Relaxed structures from a DFT study of these cases:
- MoOF4 adsorbed on a full inhibitor layer of aniline (bound by aniline → C6H6N* + ½ H2; 2.0 per nm²) on bare W(110)
- the reaction MoOF4 → MoF4* + O* at a full inhibitor layer of aniline (bound by aniline → C6H6N* + ½ H2; 2.0 per nm²) on bare W(110)
- MoOF4 adsorbed on a full inhibitor layer of aniline (bound by aniline → C6H6N* + ½ H2; 2.0 per nm²), less one molecule per cell, on bare W(110)
- the reaction MoOF4 → MoF4* + O* at a full inhibitor layer of aniline (bound by aniline → C6H6N* + ½ H2; 2.0 per nm²), less one molecule per cell, on bare W(110)

They can include metastable forms and reference structures, such as a clean host or a free molecule. Learned potentials proposed many of the starting structures, and made any amorphous part.

A slab (C18F4H18MoN3OW84), relaxed in r2SCAN+rVV10 with the first 42 atoms held:
129
Lattice="12.9382 0 0 -5.9863 11.47 0 0 0 22.5" pbc="T T F"
W 3.862 0.273 6
W 11.586 0.819 6
W 6.373 1.365 6
W 1.159 1.912 6
W 8.883 2.458 6
W 3.669 3.004 6
W -1.545 3.55 6
W 6.179 4.096 6
W 0.965 4.643 6
W 8.69 5.189 6
W 3.476 5.735 6
W -1.738 6.281 6
W 5.986 6.827 6
W 0.772 7.374 6
W 8.497 7.92 6
W 3.283 8.466 6
W -1.931 9.012 6
W 5.793 9.558 6
W 0.579 10.104 6
W -4.635 10.651 6
W 3.09 11.197 6
W 0 0 8.235
W 7.724 0.546 8.235
W 2.51 1.092 8.235
W 10.235 1.639 8.235
W 5.021 2.185 8.235
W -0.193 2.731 8.235
W 7.531 3.277 8.235
W 2.317 3.823 8.235
W 10.042 4.37 8.235
W 4.828 4.916 8.235
W -0.386 5.462 8.235
W 7.338 6.008 8.235
W 2.124 6.554 8.235
W -3.09 7.101 8.235
W 4.635 7.647 8.235
W -0.579 8.193 8.235
W 7.145 8.739 8.235
W 1.931 9.285 8.235
W -3.283 9.832 8.235
W 4.441 10.378 8.235
W -0.772 10.924 8.235
W 6.351 1.329 10.449
W 8.865 2.469 10.44
W 0.94 4.627 10.446
W 8.692 5.215 10.447
W 8.484 7.954 10.439
W 3.85 0.255 10.521
W 11.591 0.82 10.48
W 1.172 1.906 10.507
W 3.682 3.004 10.498
W -1.567 3.547 10.472
W 6.179 4.085 10.453
W 3.472 5.719 10.469
W -1.713 6.275 10.451
W 5.97 6.814 10.476
W 0.779 7.39 10.461
W 3.325 8.481 10.454
W -1.937 9.017 10.519
W 5.8 9.584 10.485
W 0.572 10.098 10.48
W -4.634 10.665 10.484
W 3.101 11.19 10.493
W 7.497 3.308 12.511
W 7.65 0.584 12.606
W 4.997 2.179 12.638
W -0.43 5.45 12.632
W 7.365 5.982 12.631
W 2.145 6.566 12.565
W -3.102 7.013 12.579
W 4.691 7.609 12.596
W 7.134 8.726 12.584
W 0.028 0.016 12.747
W 2.555 1.049 12.725
W 10.199 1.642 12.664
W -0.193 2.755 12.747
W 2.234 3.925 12.707
W 10.064 4.368 12.72
W -0.509 8.166 12.732
W 2.008 9.231 12.661
W 4.961 4.904 12.814
W -3.284 9.851 12.803
W 4.454 10.451 12.842
W -0.742 10.854 12.779
O 3.083 9.828 14.31
N 3.778 1.846 14.383
N 9.973 3.001 14.404
N -0.596 6.781 14.399
C 8.608 7.071 14.452
C 11.037 2.096 14.646
C 3.787 3.252 14.627
C 2.605 5.417 14.572
C 3.973 6.056 14.601
C -1.884 7.333 14.62
C -4.464 8.558 14.564
F 7.713 0.731 14.678
C -3.023 6.442 14.672
C 10.596 0.694 14.773
C 2.526 3.957 14.814
H 7.752 6.463 14.809
C 0.427 1.456 14.869
C -0.535 2.542 14.899
H 9.142 2.759 14.939
H 4.002 7.113 14.909
Mo 1.248 10.216 14.898
C 5.649 11.146 14.852
C 0.066 0.078 14.985
C 5.04 3.874 14.98
C -2.039 8.733 14.958
H 7.504 8.896 14.961
C -3.321 9.337 15.011
F -0.578 11.164 15.006
H 4.227 1.269 15.092
C 5.102 5.28 15.071
H 10.019 5.468 15.143
H 1.832 5.968 15.115
H 0.089 7.109 15.08
H 1.439 1.681 15.18
H 9.694 0.513 15.349
H 5.869 3.256 15.311
H 5.386 10.194 15.305
H -0.36 3.399 15.542
H 5.946 5.772 15.532
H -1.238 9.225 15.478
H -5.217 10.878 15.453
H 1.83 3.588 15.561
H -3.439 10.208 15.642
F 0.723 8.646 15.864
F 2.047 10.682 16.615

A slab (C18F4H18MoN3OW84), relaxed in r2SCAN+rVV10 with the first 42 atoms held:
129
Lattice="12.9382 0 0 -5.9863 11.47 0 0 0 22.5" pbc="T T F"
W 3.862 0.273 6
W 11.586 0.819 6
W 6.373 1.365 6
W 1.159 1.912 6
W 8.883 2.458 6
W 3.669 3.004 6
W -1.545 3.55 6
W 6.179 4.096 6
W 0.965 4.643 6
W 8.69 5.189 6
W 3.476 5.735 6
W -1.738 6.281 6
W 5.986 6.827 6
W 0.772 7.374 6
W 8.497 7.92 6
W 3.283 8.466 6
W -1.931 9.012 6
W 5.793 9.558 6
W 0.579 10.104 6
W -4.635 10.651 6
W 3.09 11.197 6
W 0 0 8.235
W 7.724 0.546 8.235
W 2.51 1.092 8.235
W 10.235 1.639 8.235
W 5.021 2.185 8.235
W -0.193 2.731 8.235
W 7.531 3.277 8.235
W 2.317 3.823 8.235
W 10.042 4.37 8.235
W 4.828 4.916 8.235
W -0.386 5.462 8.235
W 7.338 6.008 8.235
W 2.124 6.554 8.235
W -3.09 7.101 8.235
W 4.635 7.647 8.235
W -0.579 8.193 8.235
W 7.145 8.739 8.235
W 1.931 9.285 8.235
W -3.283 9.832 8.235
W 4.441 10.378 8.235
W -0.772 10.924 8.235
W 8.862 2.474 10.45
W 8.687 5.214 10.446
W 8.484 7.947 10.438
W 3.328 8.462 10.427
W 3.85 0.253 10.507
W 11.591 0.822 10.481
W 6.355 1.334 10.458
W 1.174 1.903 10.506
W 3.68 3.009 10.504
W -1.571 3.542 10.474
W 6.174 4.083 10.452
W 0.943 4.633 10.452
W 3.469 5.712 10.476
W -1.716 6.277 10.46
W 5.967 6.814 10.472
W 0.778 7.374 10.484
W -1.932 9.011 10.526
W 5.802 9.589 10.485
W 0.576 10.098 10.469
W -4.628 10.659 10.487
W 3.112 11.222 10.467
W 7.478 3.315 12.528
W 2.03 9.335 12.495
W 5.007 2.191 12.644
W -0.459 5.4 12.647
W 7.337 5.976 12.625
W 2.094 6.568 12.638
W -3.095 7.016 12.577
W 4.699 7.636 12.57
W 7.161 8.716 12.591
W 0.026 0.002 12.745
W 7.677 0.599 12.673
W 2.555 1.035 12.706
W 10.178 1.638 12.676
W -0.19 2.741 12.745
W 2.226 3.942 12.724
W 10.038 4.356 12.728
W -0.749 10.878 12.726
W 4.939 4.919 12.821
W -3.294 9.83 12.794
W 4.456 10.429 12.795
W -0.527 8.082 12.857
O 1.274 8.107 13.969
N 3.776 1.83 14.372
N 9.96 2.994 14.423
C 8.535 7.076 14.422
N -0.709 6.605 14.47
C 3.774 3.231 14.632
C 2.557 5.38 14.632
C 3.911 6.044 14.644
C -4.47 8.567 14.577
Mo 1.056 10.145 14.615
C 11.009 2.078 14.673
C -3.136 6.372 14.652
C -1.962 7.212 14.697
F 3.136 9.751 14.731
C 10.567 0.683 14.779
C 2.508 3.915 14.833
H 7.648 6.502 14.762
C 5.613 11.123 14.825
F 7.587 0.6 14.93
C 0.402 1.429 14.87
C -0.556 2.518 14.896
H 9.116 2.748 14.935
F -0.782 11.039 14.854
C 0.035 0.052 14.972
C 5.019 3.872 14.98
H 3.925 7.098 14.955
H 7.53 8.933 15.017
H 4.22 1.245 15.077
C 5.059 5.28 15.081
H 9.838 5.39 15.117
H -0.002 6.886 15.148
C -2.051 8.589 15.105
C -3.284 9.279 15.053
H 1.414 1.648 15.184
H 1.791 5.896 15.209
H 9.646 0.498 15.317
H 5.858 3.267 15.306
H 5.348 10.167 15.271
H -5.249 10.851 15.441
H -0.373 3.38 15.529
H 5.899 5.778 15.541
H 1.815 3.519 15.567
H -1.221 9.025 15.648
H -3.39 10.168 15.662
F 0.745 9.373 16.411

A slab (C18F4H18MoN3OW84), relaxed in r2SCAN+rVV10 with the first 42 atoms held:
129
Lattice="12.9382 0 0 -5.9863 11.47 0 0 0 22.5" pbc="T T F"
W 3.862 0.273 6
W 11.586 0.819 6
W 6.373 1.365 6
W 1.159 1.912 6
W 8.883 2.458 6
W 3.669 3.004 6
W -1.545 3.55 6
W 6.179 4.096 6
W 0.965 4.643 6
W 8.69 5.189 6
W 3.476 5.735 6
W -1.738 6.281 6
W 5.986 6.827 6
W 0.772 7.374 6
W 8.497 7.92 6
W 3.283 8.466 6
W -1.931 9.012 6
W 5.793 9.558 6
W 0.579 10.104 6
W -4.635 10.651 6
W 3.09 11.197 6
W 0 0 8.235
W 7.724 0.546 8.235
W 2.51 1.092 8.235
W 10.235 1.639 8.235
W 5.021 2.185 8.235
W -0.193 2.731 8.235
W 7.531 3.277 8.235
W 2.317 3.823 8.235
W 10.042 4.37 8.235
W 4.828 4.916 8.235
W -0.386 5.462 8.235
W 7.338 6.008 8.235
W 2.124 6.554 8.235
W -3.09 7.101 8.235
W 4.635 7.647 8.235
W -0.579 8.193 8.235
W 7.145 8.739 8.235
W 1.931 9.285 8.235
W -3.283 9.832 8.235
W 4.441 10.378 8.235
W -0.772 10.924 8.235
W 8.857 2.467 10.448
W 0.94 4.631 10.446
W 8.695 5.21 10.446
W -1.715 6.276 10.449
W 8.483 7.95 10.435
W 3.85 0.248 10.515
W 11.596 0.836 10.453
W 6.357 1.323 10.464
W 1.172 1.905 10.498
W 3.685 3 10.497
W -1.569 3.547 10.473
W 6.176 4.079 10.453
W 3.477 5.724 10.484
W 5.973 6.803 10.454
W 0.781 7.392 10.475
W 3.317 8.471 10.458
W -1.932 9.012 10.516
W 5.793 9.577 10.478
W 0.58 10.096 10.49
W -4.63 10.662 10.475
W 3.086 11.194 10.499
W 7.48 3.306 12.518
W -0.439 5.447 12.643
W 7.339 5.983 12.618
W 2.101 6.521 12.579
W -3.098 7.011 12.576
W 7.163 8.714 12.562
W 0.038 0.015 12.734
W 7.657 0.569 12.684
W 2.551 1.039 12.709
W 10.195 1.647 12.653
W 4.987 2.19 12.652
W -0.192 2.75 12.742
W 2.237 3.898 12.7
W 10.05 4.367 12.721
W 4.658 7.637 12.674
W -0.513 8.143 12.741
W 4.529 10.464 12.69
W -0.756 10.872 12.739
W 4.944 4.943 12.82
W 1.988 9.284 12.76
W -3.294 9.826 12.817
O 3.789 9.015 13.858
N 3.751 1.799 14.389
N 9.957 2.994 14.412
N -0.636 6.775 14.421
C 8.562 7.055 14.43
C 3.746 3.197 14.635
C 2.546 5.351 14.594
C -1.935 7.308 14.631
C 8.42 8.543 14.563
C 10.573 0.68 14.745
C 11.011 2.08 14.655
C 3.891 6.015 14.667
C -3.072 6.417 14.663
F 7.611 0.79 14.827
C 2.486 3.893 14.819
H 7.703 6.442 14.778
C 5.621 11.123 14.803
C 0.402 1.431 14.86
C -0.557 2.52 14.894
H 9.116 2.74 14.925
Mo 1.123 10.278 14.927
F -0.745 11.086 14.892
C 0.033 0.054 14.968
C 5.003 3.834 14.956
H 3.894 7.046 15.027
C -2.102 8.702 14.973
H 7.455 8.874 14.977
C -3.373 9.313 15.025
H 4.198 1.223 15.097
C 5.042 5.242 15.082
H 9.958 5.439 15.131
H 1.744 5.884 15.11
H 0.035 7.101 15.117
H 1.413 1.647 15.178
H 5.341 10.163 15.228
H 9.66 0.485 15.292
H 5.84 3.226 15.282
H -5.256 10.85 15.438
H -0.379 3.375 15.538
H 1.773 3.503 15.536
H -1.293 9.187 15.481
H 5.878 5.734 15.555
H -3.49 10.188 15.651
F 2.718 10.172 15.936
F 0.554 8.762 15.985

A slab (C18F4H18MoN3OW84, net moment 0.8 μB), relaxed in r2SCAN+rVV10 with the first 42 atoms held:
129
Lattice="12.9382 0 0 -5.9863 11.47 0 0 0 22.5" pbc="T T F"
W 3.862 0.273 6
W 11.586 0.819 6
W 6.373 1.365 6
W 1.159 1.912 6
W 8.883 2.458 6
W 3.669 3.004 6
W -1.545 3.55 6
W 6.179 4.096 6
W 0.965 4.643 6
W 8.69 5.189 6
W 3.476 5.735 6
W -1.738 6.281 6
W 5.986 6.827 6
W 0.772 7.374 6
W 8.497 7.92 6
W 3.283 8.466 6
W -1.931 9.012 6
W 5.793 9.558 6
W 0.579 10.104 6
W -4.635 10.651 6
W 3.09 11.197 6
W 0 0 8.235
W 7.724 0.546 8.235
W 2.51 1.092 8.235
W 10.235 1.639 8.235
W 5.021 2.185 8.235
W -0.193 2.731 8.235
W 7.531 3.277 8.235
W 2.317 3.823 8.235
W 10.042 4.37 8.235
W 4.828 4.916 8.235
W -0.386 5.462 8.235
W 7.338 6.008 8.235
W 2.124 6.554 8.235
W -3.09 7.101 8.235
W 4.635 7.647 8.235
W -0.579 8.193 8.235
W 7.145 8.739 8.235
W 1.931 9.285 8.235
W -3.283 9.832 8.235
W 4.441 10.378 8.235
W -0.772 10.924 8.235
W 8.857 2.468 10.448
W 0.94 4.631 10.446
W 8.695 5.21 10.447
W -1.716 6.275 10.449
W 8.483 7.95 10.434
W 3.851 0.25 10.511
W 11.597 0.836 10.453
W 6.359 1.323 10.464
W 1.172 1.905 10.498
W 3.686 3 10.497
W -1.569 3.546 10.473
W 6.177 4.08 10.453
W 3.477 5.724 10.484
W 5.973 6.803 10.456
W 0.78 7.392 10.475
W 3.316 8.471 10.458
W -1.934 9.012 10.514
W 5.795 9.576 10.479
W 0.579 10.095 10.49
W -4.63 10.663 10.475
W 3.088 11.194 10.496
W 7.48 3.305 12.519
W -0.438 5.445 12.642
W 7.34 5.985 12.619
W 2.102 6.522 12.578
W -3.097 7.01 12.573
W 7.168 8.716 12.564
W 0.039 0.014 12.733
W 7.667 0.569 12.68
W 2.549 1.04 12.711
W 10.191 1.647 12.655
W 4.986 2.191 12.651
W -0.193 2.747 12.742
W 2.238 3.897 12.698
W 10.05 4.365 12.723
W 4.657 7.643 12.676
W -0.511 8.143 12.743
W 4.525 10.467 12.69
W -0.761 10.873 12.731
W 4.945 4.947 12.818
W 1.984 9.282 12.753
W -3.289 9.831 12.81
O 3.784 9.022 13.862
N 3.751 1.796 14.39
N 9.956 2.989 14.415
N -0.624 6.764 14.418
C 8.574 7.059 14.432
C 3.747 3.194 14.637
C 2.549 5.349 14.593
C -1.92 7.303 14.625
C 8.442 8.547 14.564
C 10.571 0.67 14.746
C 11.008 2.073 14.657
C 3.893 6.015 14.666
C -3.061 6.415 14.659
F 7.6 0.751 14.806
C 2.489 3.892 14.818
H 7.713 6.452 14.785
C 5.623 11.117 14.807
C 0.4 1.428 14.864
C -0.56 2.515 14.895
H 9.114 2.734 14.926
F -0.724 11.085 14.865
C 0.035 0.051 14.969
C 5.005 3.832 14.953
H 3.894 7.044 15.032
C -2.075 8.697 14.968
H 7.479 8.884 14.978
C -3.345 9.315 15.017
Mo 1.129 10.218 14.957
H 4.206 1.219 15.093
C 5.044 5.24 15.078
H 9.967 5.44 15.131
H 1.747 5.884 15.107
H 0.047 7.103 15.111
H 1.411 1.647 15.182
H 5.345 10.156 15.232
H 9.657 0.468 15.29
H 5.842 3.225 15.28
H -5.25 10.848 15.435
H -0.385 3.371 15.539
H 1.772 3.503 15.532
H -1.26 9.173 15.48
H 5.88 5.731 15.552
H -3.46 10.191 15.644
F 0.624 8.646 16.006
F 2.692 10.16 16.036

A slab (C12F4H12MoN2OW84), relaxed in r2SCAN+rVV10 with the first 42 atoms held:
116
Lattice="12.9382 0 0 -5.9863 11.47 0 0 0 22.5" pbc="T T F"
W 3.862 0.273 6
W 11.586 0.819 6
W 6.373 1.365 6
W 1.159 1.912 6
W 8.883 2.458 6
W 3.669 3.004 6
W -1.545 3.55 6
W 6.179 4.096 6
W 0.965 4.643 6
W 8.69 5.189 6
W 3.476 5.735 6
W -1.738 6.281 6
W 5.986 6.827 6
W 0.772 7.374 6
W 8.497 7.92 6
W 3.283 8.466 6
W -1.931 9.012 6
W 5.793 9.558 6
W 0.579 10.104 6
W -4.635 10.651 6
W 3.09 11.197 6
W 0 0 8.235
W 7.724 0.546 8.235
W 2.51 1.092 8.235
W 10.235 1.639 8.235
W 5.021 2.185 8.235
W -0.193 2.731 8.235
W 7.531 3.277 8.235
W 2.317 3.823 8.235
W 10.042 4.37 8.235
W 4.828 4.916 8.235
W -0.386 5.462 8.235
W 7.338 6.008 8.235
W 2.124 6.554 8.235
W -3.09 7.101 8.235
W 4.635 7.647 8.235
W -0.579 8.193 8.235
W 7.145 8.739 8.235
W 1.931 9.285 8.235
W -3.283 9.832 8.235
W 4.441 10.378 8.235
W -0.772 10.924 8.235
W 6.358 1.341 10.445
W 0.933 4.635 10.443
W 3.34 8.463 10.441
W 3.848 0.289 10.485
W 11.587 0.811 10.497
W 1.161 1.908 10.51
W 8.865 2.466 10.454
W 3.672 3.013 10.495
W -1.577 3.54 10.475
W 6.187 4.085 10.456
W 8.699 5.208 10.464
W 3.469 5.72 10.462
W -1.738 6.295 10.481
W 5.984 6.81 10.483
W 0.774 7.398 10.453
W 8.504 7.923 10.471
W -1.928 9.03 10.481
W 5.812 9.574 10.49
W 0.572 10.097 10.459
W -4.627 10.663 10.477
W 3.095 11.187 10.51
W 7.495 3.292 12.52
W 4.994 2.197 12.643
W -0.427 5.448 12.574
W 7.397 6.02 12.638
W 2.111 6.548 12.583
W -3.066 7.106 12.639
W 4.699 7.603 12.603
W 7.153 8.702 12.608
W 2.016 9.194 12.589
W -3.286 9.822 12.611
W 7.619 0.574 12.661
W 2.543 1.074 12.716
W 10.184 1.641 12.673
W 2.227 3.92 12.717
W 10.085 4.394 12.731
W -0.809 10.901 12.684
W -0.194 2.742 12.753
W 4.957 4.897 12.774
W -0.539 8.193 12.781
W -5.945 11.44 12.759
W 4.404 10.434 12.879
O 2.975 9.806 14.268
N 3.796 1.852 14.387
N 10.025 3.028 14.406
C 11.073 2.092 14.626
C 3.831 3.255 14.643
C 2.67 5.434 14.573
C 4.046 6.061 14.561
Mo 0.94 10.071 14.672
F 7.619 0.531 14.8
C 10.601 0.689 14.765
C 2.58 3.976 14.822
C 0.455 1.396 14.889
C -0.49 2.504 14.901
C 5.099 3.873 14.95
H 4.09 7.124 14.862
F -0.219 8.364 14.868
F -0.875 10.97 14.88
C 5.642 11.127 14.872
C 0.061 0.031 15.025
H 9.211 2.839 14.984
C 5.194 5.284 15.001
H 4.232 1.25 15.084
H 1.897 6.008 15.099
H 1.47 1.612 15.202
H 9.69 0.533 15.336
H 5.931 3.25 15.265
H 5.362 10.168 15.301
H 6.066 5.775 15.414
H -5.217 10.793 15.434
H -0.313 3.351 15.555
H 1.879 3.61 15.566
F 1.311 9.848 16.555

A slab (C12F4H12MoN2OW84), relaxed in r2SCAN+rVV10 with the first 42 atoms held:
116
Lattice="12.9382 0 0 -5.9863 11.47 0 0 0 22.5" pbc="T T F"
W 3.862 0.273 6
W 11.586 0.819 6
W 6.373 1.365 6
W 1.159 1.912 6
W 8.883 2.458 6
W 3.669 3.004 6
W -1.545 3.55 6
W 6.179 4.096 6
W 0.965 4.643 6
W 8.69 5.189 6
W 3.476 5.735 6
W -1.738 6.281 6
W 5.986 6.827 6
W 0.772 7.374 6
W 8.497 7.92 6
W 3.283 8.466 6
W -1.931 9.012 6
W 5.793 9.558 6
W 0.579 10.104 6
W -4.635 10.651 6
W 3.09 11.197 6
W 0 0 8.235
W 7.724 0.546 8.235
W 2.51 1.092 8.235
W 10.235 1.639 8.235
W 5.021 2.185 8.235
W -0.193 2.731 8.235
W 7.531 3.277 8.235
W 2.317 3.823 8.235
W 10.042 4.37 8.235
W 4.828 4.916 8.235
W -0.386 5.462 8.235
W 7.338 6.008 8.235
W 2.124 6.554 8.235
W -3.09 7.101 8.235
W 4.635 7.647 8.235
W -0.579 8.193 8.235
W 7.145 8.739 8.235
W 1.931 9.285 8.235
W -3.283 9.832 8.235
W 4.441 10.378 8.235
W -0.772 10.924 8.235
W 0.933 4.638 10.446
W 3.843 0.296 10.461
W 11.59 0.819 10.476
W 6.363 1.326 10.455
W 1.159 1.913 10.503
W 8.859 2.458 10.457
W 3.672 3.018 10.493
W -1.579 3.54 10.472
W 6.187 4.077 10.456
W 8.697 5.199 10.464
W 3.464 5.726 10.464
W -1.739 6.29 10.475
W 5.98 6.804 10.482
W 0.783 7.405 10.462
W 8.503 7.916 10.465
W 3.325 8.471 10.47
W -1.922 9.029 10.476
W 5.809 9.573 10.482
W 0.584 10.093 10.474
W -4.624 10.662 10.471
W 3.094 11.186 10.507
W 7.491 3.261 12.528
W 4.991 2.192 12.645
W -0.431 5.443 12.569
W 7.396 6.004 12.634
W 2.102 6.569 12.601
W -3.08 7.094 12.627
W 4.698 7.592 12.594
W 7.167 8.682 12.595
W -3.289 9.823 12.592
W 7.651 0.534 12.695
W 2.539 1.084 12.696
W 10.179 1.621 12.667
W -0.195 2.736 12.746
W 2.229 3.93 12.715
W 10.082 4.383 12.729
W 1.97 9.235 12.69
W -0.83 10.912 12.679
W -5.935 11.438 12.749
W 4.96 4.891 12.776
W -0.556 8.18 12.756
W 4.474 10.432 12.787
N 3.772 1.848 14.381
N 10.018 3.014 14.402
F 3.356 9.616 14.365
C 11.062 2.076 14.628
C 2.674 5.436 14.577
C 4.051 6.057 14.573
C 3.816 3.246 14.653
O -0.875 10.921 14.675
C 10.606 0.672 14.752
C 2.572 3.979 14.823
Mo 0.626 9.889 14.817
C 5.656 11.111 14.824
F 7.627 0.23 14.872
C 0.452 1.403 14.896
C -0.502 2.497 14.897
C 5.089 3.856 14.946
H 4.095 7.11 14.893
F -0.56 8.226 14.888
C 0.076 0.031 14.994
H 9.199 2.825 14.974
C 5.195 5.267 15.001
H 4.218 1.226 15.057
H 1.903 6.017 15.098
H 1.464 1.628 15.21
H 9.692 0.492 15.311
H 5.92 3.228 15.252
H 5.389 10.156 15.267
H 6.071 5.75 15.416
H -5.203 10.799 15.414
H -0.33 3.357 15.536
H 1.855 3.615 15.551
F 1.566 9.075 16.246

A slab (C12F4H12MoN2OW84, net moment 1 μB), relaxed in r2SCAN+rVV10 with the first 42 atoms held:
116
Lattice="12.9382 0 0 -5.9863 11.47 0 0 0 22.5" pbc="T T F"
W 3.862 0.273 6
W 11.586 0.819 6
W 6.373 1.365 6
W 1.159 1.912 6
W 8.883 2.458 6
W 3.669 3.004 6
W -1.545 3.55 6
W 6.179 4.096 6
W 0.965 4.643 6
W 8.69 5.189 6
W 3.476 5.735 6
W -1.738 6.281 6
W 5.986 6.827 6
W 0.772 7.374 6
W 8.497 7.92 6
W 3.283 8.466 6
W -1.931 9.012 6
W 5.793 9.558 6
W 0.579 10.104 6
W -4.635 10.651 6
W 3.09 11.197 6
W 0 0 8.235
W 7.724 0.546 8.235
W 2.51 1.092 8.235
W 10.235 1.639 8.235
W 5.021 2.185 8.235
W -0.193 2.731 8.235
W 7.531 3.277 8.235
W 2.317 3.823 8.235
W 10.042 4.37 8.235
W 4.828 4.916 8.235
W -0.386 5.462 8.235
W 7.338 6.008 8.235
W 2.124 6.554 8.235
W -3.09 7.101 8.235
W 4.635 7.647 8.235
W -0.579 8.193 8.235
W 7.145 8.739 8.235
W 1.931 9.285 8.235
W -3.283 9.832 8.235
W 4.441 10.378 8.235
W -0.772 10.924 8.235
W 6.359 1.34 10.445
W 0.934 4.635 10.443
W 3.337 8.467 10.449
W 3.848 0.288 10.483
W 11.588 0.811 10.495
W 1.161 1.908 10.51
W 8.865 2.464 10.454
W 3.673 3.013 10.495
W -1.576 3.539 10.475
W 6.186 4.085 10.456
W 8.7 5.207 10.463
W 3.468 5.722 10.461
W -1.737 6.295 10.48
W 5.983 6.81 10.484
W 0.775 7.397 10.452
W 8.504 7.922 10.47
W -1.929 9.028 10.479
W 5.812 9.575 10.49
W 0.573 10.096 10.463
W -4.627 10.663 10.476
W 3.097 11.188 10.512
W 7.497 3.29 12.52
W 4.994 2.195 12.645
W -0.425 5.45 12.573
W 7.398 6.02 12.638
W 2.115 6.55 12.583
W -3.067 7.103 12.638
W 4.7 7.598 12.601
W 7.152 8.701 12.608
W 2.005 9.201 12.599
W -3.288 9.819 12.607
W 7.617 0.581 12.666
W 2.542 1.075 12.712
W 10.188 1.635 12.671
W 2.228 3.921 12.718
W 10.086 4.392 12.73
W -0.814 10.903 12.68
W -0.192 2.742 12.753
W 4.959 4.895 12.775
W -0.539 8.188 12.789
W -5.94 11.44 12.763
W 4.418 10.425 12.876
O 3.019 9.803 14.242
N 3.794 1.847 14.387
N 10.021 3.025 14.403
C 11.072 2.094 14.627
C 3.831 3.25 14.645
C 2.672 5.43 14.574
C 4.046 6.057 14.566
Mo 0.919 10.091 14.7
F 7.624 0.554 14.798
C 10.604 0.691 14.763
C 2.58 3.972 14.822
C 0.456 1.405 14.893
C -0.493 2.51 14.902
C 5.099 3.867 14.949
H 4.09 7.118 14.871
F -0.242 8.349 14.862
F -0.94 10.929 14.864
C 5.649 11.132 14.869
C 0.066 0.039 15.026
H 9.205 2.828 14.978
C 5.194 5.278 15.002
H 4.226 1.242 15.084
H 1.898 6.004 15.098
H 1.47 1.623 15.206
H 9.691 0.53 15.329
H 5.93 3.244 15.266
H 5.369 10.171 15.293
H 6.066 5.769 15.417
H -5.212 10.803 15.438
H -0.317 3.36 15.553
H 1.878 3.607 15.566
F 1.314 9.932 16.581

A slab (C12F4H12MoN2OW84), relaxed in r2SCAN+rVV10 with the first 42 atoms held:
116
Lattice="12.9382 0 0 -5.9863 11.47 0 0 0 22.5" pbc="T T F"
W 3.862 0.273 6
W 11.586 0.819 6
W 6.373 1.365 6
W 1.159 1.912 6
W 8.883 2.458 6
W 3.669 3.004 6
W -1.545 3.55 6
W 6.179 4.096 6
W 0.965 4.643 6
W 8.69 5.189 6
W 3.476 5.735 6
W -1.738 6.281 6
W 5.986 6.827 6
W 0.772 7.374 6
W 8.497 7.92 6
W 3.283 8.466 6
W -1.931 9.012 6
W 5.793 9.558 6
W 0.579 10.104 6
W -4.635 10.651 6
W 3.09 11.197 6
W 0 0 8.235
W 7.724 0.546 8.235
W 2.51 1.092 8.235
W 10.235 1.639 8.235
W 5.021 2.185 8.235
W -0.193 2.731 8.235
W 7.531 3.277 8.235
W 2.317 3.823 8.235
W 10.042 4.37 8.235
W 4.828 4.916 8.235
W -0.386 5.462 8.235
W 7.338 6.008 8.235
W 2.124 6.554 8.235
W -3.09 7.101 8.235
W 4.635 7.647 8.235
W -0.579 8.193 8.235
W 7.145 8.739 8.235
W 1.931 9.285 8.235
W -3.283 9.832 8.235
W 4.441 10.378 8.235
W -0.772 10.924 8.235
W 0.933 4.64 10.445
W 3.855 0.286 10.472
W 11.598 0.831 10.46
W 6.365 1.333 10.46
W 1.163 1.909 10.498
W 8.855 2.459 10.463
W 3.677 3.013 10.494
W -1.578 3.537 10.473
W 6.183 4.077 10.459
W 8.698 5.199 10.465
W 3.471 5.728 10.483
W -1.743 6.287 10.477
W 5.984 6.798 10.468
W 0.777 7.406 10.476
W 8.502 7.915 10.465
W 3.326 8.458 10.454
W -1.923 9.019 10.479
W 5.807 9.563 10.481
W 0.578 10.094 10.469
W -4.621 10.661 10.469
W 3.083 11.19 10.502
W 7.474 3.271 12.537
W -0.443 5.438 12.577
W 7.369 6.01 12.629
W 2.063 6.515 12.608
W -3.075 7.094 12.637
W 7.193 8.681 12.583
W -3.285 9.803 12.601
W -0.817 10.908 12.646
W 7.631 0.524 12.729
W 2.547 1.061 12.689
W 10.179 1.635 12.659
W 4.986 2.201 12.657
W -0.198 2.73 12.749
W 2.231 3.899 12.712
W 10.068 4.38 12.737
W 4.657 7.637 12.69
W 1.995 9.24 12.695
W 4.513 10.459 12.69
W -5.927 11.444 12.739
W 4.946 4.944 12.791
W -0.579 8.165 12.773
O 3.731 9.037 13.861
N 3.762 1.804 14.39
N 10.002 2.997 14.415
C 11.041 2.053 14.635
C 3.776 3.201 14.648
C 2.601 5.369 14.6
C 3.954 6.023 14.648
C 10.584 0.643 14.739
Mo 0.745 9.947 14.75
C 2.525 3.911 14.829
F -1.034 10.902 14.774
C 5.637 11.085 14.81
F 7.567 0.358 14.929
C 0.433 1.374 14.88
C -0.522 2.473 14.896
C 5.045 3.831 14.935
F -0.427 8.295 14.93
C 0.051 0.004 14.993
H 9.176 2.796 14.972
C 5.115 5.243 15.036
H 3.968 7.054 15.013
H 4.199 1.21 15.09
H 1.799 5.924 15.1
H 1.444 1.593 15.199
H 5.36 10.118 15.219
H 9.67 0.46 15.298
H 5.881 3.216 15.251
H -5.23 10.767 15.406
H 1.807 3.524 15.543
H 5.979 5.731 15.467
H -0.35 3.319 15.554
F 2.077 9.309 15.932
